Relaxed structures: Pbca ZnSb(010) on F-43m InP(110)

1 cell of ZnSb(010) on 2 of InP(110), with [100] along [001]; the film is strained by +2.8% and −5.0% in the plane and +1.1% along its normal. The learned potential PET-MAD placed the film on the substrate, for up to three pairs of terminations. DFT then relaxed up to 6 Å on each side of the interface, with the rest of the substrate held and the rest of the film rigid, and the same atoms of each slab alone.

The interface (22 In, 22 P, 24 Sb and 24 Zn atoms), relaxed in r2SCAN+rVV10:
92
Lattice="0 5.886 0 -8.3241 0 0 0 0 57.6" pbc="T T F"
P -6.245 4.235 6.586
P -2.083 4.235 6.586
In -4.165 5.468 7.247
In -0.003 5.468 7.247
In -6.24 2.93 8.806
In -2.079 2.93 8.806
P -8.322 1.466 8.906
P -4.16 1.466 8.906
P -6.242 4.383 10.94
P -2.08 4.383 10.94
In -8.322 5.865 11
In -4.16 5.865 11
P -4.162 1.472 13.046
P 0 1.472 13.046
In -6.243 2.943 13.046
In -2.081 2.943 13.046
In -4.162 0 15.127
In 0 0 15.127
P -6.243 4.415 15.127
P -2.081 4.415 15.127
P -4.162 1.472 17.208
P 0 1.472 17.208
In -6.243 2.943 17.208
In -2.081 2.943 17.208
In -4.162 0 19.289
In 0 0 19.289
P -6.243 4.415 19.289
P -2.081 4.415 19.289
P -4.162 1.472 21.37
P 0 1.472 21.37
In -6.243 2.943 21.37
In -2.081 2.943 21.37
P -2.093 4.427 23.435
In -8.311 5.856 23.423
In -4.184 5.872 23.43
P -6.239 4.378 23.505
P -0.024 1.499 25.44
P -4.157 1.451 25.51
In -2.103 2.946 25.501
In -6.243 2.888 25.614
In -4.086 5.826 27.537
In -0.091 0.188 27.575
P -2.026 4.351 27.588
P -6.292 4.521 27.644
Zn -2.04 3.339 29.67
Sb -4.008 1.466 29.997
Zn -0.138 0.527 30.057
Sb -6.358 4.474 30.209
Sb -8.293 2.817 31.339
Zn -6.254 1.002 31.448
Sb -2.289 5.655 31.405
Zn -4.113 3.733 31.474
Zn -2.11 0.864 33.785
Zn -0.025 3.842 33.785
Sb -4.058 2.742 33.923
Sb -6.361 5.711 33.883
Sb -8.23 1.458 35.198
Sb -2.225 4.407 35.212
Zn -4.199 0.398 35.371
Zn -6.238 3.337 35.351
Zn -0.033 0.397 37.623
Zn -2.074 3.334 37.641
Sb -4.065 1.455 37.798
Sb -6.387 4.408 37.782
Sb -8.198 2.726 39.096
Sb -2.198 5.683 39.087
Zn -4.184 3.802 39.243
Zn -6.23 0.848 39.255
Zn -2.068 0.848 41.515
Zn -0.024 3.804 41.525
Sb -4.035 2.726 41.674
Sb -6.364 5.685 41.682
Sb -8.23 1.458 42.972
Sb -2.225 4.407 42.986
Zn -4.199 0.398 43.145
Zn -6.238 3.337 43.125
Zn -0.033 0.397 45.397
Zn -2.074 3.334 45.414
Sb -4.065 1.455 45.572
Sb -6.387 4.408 45.555
Sb -8.232 2.725 46.834
Sb -2.197 5.67 46.834
Zn -6.263 0.85 47.034
Zn -4.181 3.801 47.018
Zn -1.771 0.704 49.288
Zn -0.349 3.652 49.282
Sb -3.84 2.685 49.419
Sb -6.603 5.627 49.43
Zn -4.127 0.077 50.13
Zn -6.319 3.013 50.115
Sb -8.211 1.445 51.039
Sb -2.237 4.381 51.039

The strained slab of Pbca ZnSb(010) alone (24 Sb and 24 Zn atoms), relaxed in r2SCAN+rVV10:
48
Lattice="0 5.886 0 -8.3241 0 0 0 0 34.56" pbc="T T F"
Sb -4.005 1.43 6.613
Sb -6.44 4.372 6.616
Zn -8.292 0.114 7.524
Zn -2.15 3.05 7.526
Sb -2.437 5.632 8.243
Zn -5.902 0.678 8.341
Sb -8.005 2.692 8.253
Zn -4.539 3.622 8.34
Zn -2.112 0.853 10.646
Zn -0.011 3.806 10.658
Sb -4.066 2.744 10.82
Sb -6.366 5.691 10.821
Sb -8.229 1.46 12.094
Sb -2.224 4.409 12.108
Zn -6.236 3.338 12.247
Zn -4.197 0.399 12.268
Zn -0.032 0.398 14.519
Zn -2.073 3.336 14.537
Sb -4.064 1.457 14.695
Sb -6.386 4.41 14.678
Sb -8.197 2.728 15.992
Sb -2.196 5.684 15.983
Zn -4.183 3.803 16.139
Zn -6.229 0.849 16.151
Zn -2.067 0.85 18.411
Zn -0.023 3.806 18.421
Sb -4.033 2.727 18.57
Sb -6.363 5.687 18.579
Sb -8.229 1.46 19.868
Sb -2.224 4.409 19.882
Zn -4.197 0.399 20.041
Zn -6.236 3.338 20.021
Zn -0.032 0.398 22.293
Zn -2.073 3.336 22.311
Sb -4.064 1.457 22.468
Sb -6.386 4.41 22.451
Sb -8.231 2.726 23.73
Sb -2.196 5.671 23.73
Zn -6.262 0.851 23.931
Zn -4.18 3.802 23.914
Zn -1.77 0.705 26.184
Zn -0.347 3.654 26.178
Sb -3.839 2.686 26.315
Sb -6.602 5.628 26.326
Zn -4.125 0.078 27.027
Zn -6.318 3.014 27.011
Sb -8.21 1.446 27.935
Sb -2.236 4.382 27.935
